Relaxed structures from a DFT study of Pt on Ir's site at the coherent twin boundary on (111) in Ir (Fm-3m)

They can include metastable forms and reference structures, such as a clean host or a free molecule. Learned potentials proposed many of the starting structures, and made any amorphous part.

A guest at one site (Ir191Pt), relaxed in r2SCAN:
192
Lattice="8.1569 -4.7094 0 0 9.4187 0 0 0 35.5277" pbc="T T T"
Ir 4.078 -2.355 -0.003
Ir 6.788 -2.338 -0.003
Pt 0 0 -0.003
Ir 2.738 0 -0.003
Ir 5.438 0 -0.003
Ir 6.788 2.338 -0.003
Ir 1.369 2.371 -0.003
Ir 4.078 2.355 -0.003
Ir 0 4.709 -0.003
Ir 2.719 4.709 -0.003
Ir 5.419 4.709 -0.003
Ir 1.369 7.048 -0.003
Ir 5.442 -3.142 2.215
Ir 1.37 -0.791 2.236
Ir 4.08 -0.786 2.219
Ir 6.798 -0.783 2.219
Ir 0 1.582 2.236
Ir 2.715 1.567 2.215
Ir 5.436 1.569 2.219
Ir 1.359 3.926 2.219
Ir 4.077 3.923 2.219
Ir 6.787 3.918 2.236
Ir 0 6.284 2.215
Ir 2.72 6.279 2.219
Ir 6.797 -3.924 4.445
Ir 2.717 -1.569 4.439
Ir 5.439 -1.57 4.443
Ir 1.36 0.785 4.445
Ir 4.078 0.784 4.443
Ir 6.797 0.785 4.443
Ir 0 3.137 4.439
Ir 2.718 3.14 4.443
Ir 5.44 3.141 4.439
Ir 1.36 5.495 4.443
Ir 4.079 5.493 4.443
Ir 0 7.848 4.445
Ir 4.077 -2.354 6.648
Ir 4.08 2.356 6.648
Ir 0 4.707 6.648
Ir 6.797 -2.354 6.652
Ir 0 0 6.652
Ir 2.72 0 6.652
Ir 5.438 0 6.651
Ir 1.36 2.355 6.652
Ir 6.797 2.354 6.652
Ir 2.719 4.709 6.651
Ir 5.437 4.71 6.652
Ir 1.36 7.063 6.652
Ir 5.439 -3.14 8.881
Ir 1.36 -0.785 8.88
Ir 4.079 -0.785 8.88
Ir 6.797 -0.785 8.88
Ir 0 1.57 8.88
Ir 2.718 1.569 8.881
Ir 5.438 1.57 8.88
Ir 1.36 3.925 8.88
Ir 4.078 3.924 8.88
Ir 6.797 3.924 8.88
Ir 0 6.28 8.881
Ir 2.719 6.279 8.88
Ir 4.079 -2.355 11.108
Ir 6.798 -2.354 11.11
Ir 0 0 11.11
Ir 2.719 0 11.11
Ir 5.438 0 11.109
Ir 1.359 2.355 11.11
Ir 4.078 2.354 11.108
Ir 6.797 2.355 11.11
Ir 0 4.71 11.108
Ir 2.719 4.709 11.109
Ir 5.438 4.709 11.11
Ir 1.36 7.064 11.11
Ir 6.797 -3.925 13.318
Ir 2.719 -1.57 13.317
Ir 5.438 -1.57 13.318
Ir 1.359 0.785 13.318
Ir 4.078 0.785 13.318
Ir 6.797 0.785 13.318
Ir 0 3.14 13.317
Ir 2.719 3.14 13.318
Ir 5.438 3.14 13.317
Ir 1.359 5.494 13.318
Ir 4.078 5.494 13.318
Ir 0 7.849 13.318
Ir 5.438 -3.14 15.541
Ir 1.36 -0.785 15.541
Ir 4.078 -0.785 15.541
Ir 6.797 -0.785 15.541
Ir 0 1.57 15.541
Ir 2.719 1.57 15.541
Ir 5.438 1.57 15.541
Ir 1.359 3.924 15.541
Ir 4.078 3.924 15.541
Ir 6.797 3.924 15.541
Ir 0 6.279 15.541
Ir 2.719 6.279 15.541
Ir 4.078 -2.355 17.76
Ir 6.797 -2.355 17.76
Ir 0 0 17.76
Ir 2.719 0 17.76
Ir 5.438 0 17.76
Ir 1.359 2.355 17.76
Ir 4.078 2.355 17.76
Ir 6.797 2.355 17.76
Ir 0 4.709 17.76
Ir 2.719 4.709 17.76
Ir 5.438 4.709 17.76
Ir 1.359 7.064 17.76
Ir 6.797 -3.924 19.98
Ir 2.719 -1.57 19.98
Ir 5.438 -1.57 19.98
Ir 1.36 0.785 19.98
Ir 4.078 0.785 19.98
Ir 6.797 0.785 19.98
Ir 0 3.14 19.98
Ir 2.719 3.14 19.98
Ir 5.438 3.14 19.98
Ir 1.359 5.494 19.98
Ir 4.078 5.494 19.98
Ir 0 7.849 19.98
Ir 5.438 -3.14 22.204
Ir 1.359 -0.785 22.203
Ir 4.078 -0.785 22.203
Ir 6.797 -0.785 22.203
Ir 0 1.57 22.203
Ir 2.719 1.57 22.204
Ir 5.438 1.57 22.203
Ir 1.359 3.925 22.203
Ir 4.078 3.924 22.203
Ir 6.797 3.925 22.203
Ir 0 6.279 22.204
Ir 2.719 6.279 22.203
Ir 4.078 -2.354 24.412
Ir 6.797 -2.355 24.411
Ir 0 0 24.411
Ir 2.719 0 24.411
Ir 5.438 0 24.412
Ir 1.36 2.355 24.411
Ir 4.079 2.355 24.412
Ir 6.798 2.354 24.411
Ir 0 4.709 24.412
Ir 2.719 4.709 24.412
Ir 5.438 4.71 24.411
Ir 1.359 7.064 24.411
Ir 6.797 -3.924 26.64
Ir 2.718 -1.569 26.639
Ir 5.438 -1.57 26.641
Ir 1.36 0.785 26.64
Ir 4.079 0.785 26.641
Ir 6.797 0.785 26.641
Ir 0 3.138 26.639
Ir 2.719 3.14 26.641
Ir 5.439 3.14 26.639
Ir 1.36 5.494 26.641
Ir 4.078 5.494 26.641
Ir 0 7.849 26.64
Ir 4.08 -2.356 28.873
Ir 6.797 -2.354 28.869
Ir 0 0 28.869
Ir 2.72 0 28.869
Ir 5.438 0 28.869
Ir 1.36 2.355 28.869
Ir 4.077 2.354 28.873
Ir 6.797 2.354 28.869
Ir 0 4.711 28.873
Ir 2.719 4.709 28.869
Ir 5.437 4.709 28.869
Ir 1.36 7.064 28.869
Ir 5.44 -3.141 31.082
Ir 1.36 -0.785 31.076
Ir 4.078 -0.784 31.078
Ir 6.797 -0.785 31.078
Ir 0 1.571 31.076
Ir 2.717 1.569 31.082
Ir 5.439 1.569 31.078
Ir 1.36 3.924 31.078
Ir 4.079 3.925 31.078
Ir 6.797 3.924 31.076
Ir 0 6.281 31.082
Ir 2.718 6.279 31.078
Ir 6.787 -3.918 33.285
Ir 2.715 -1.567 33.305
Ir 5.436 -1.569 33.301
Ir 1.37 0.791 33.285
Ir 4.08 0.786 33.301
Ir 6.798 0.783 33.301
Ir 0 3.135 33.305
Ir 2.72 3.14 33.301
Ir 5.442 3.142 33.305
Ir 1.359 5.493 33.301
Ir 4.077 5.495 33.301
Ir 0 7.837 33.285
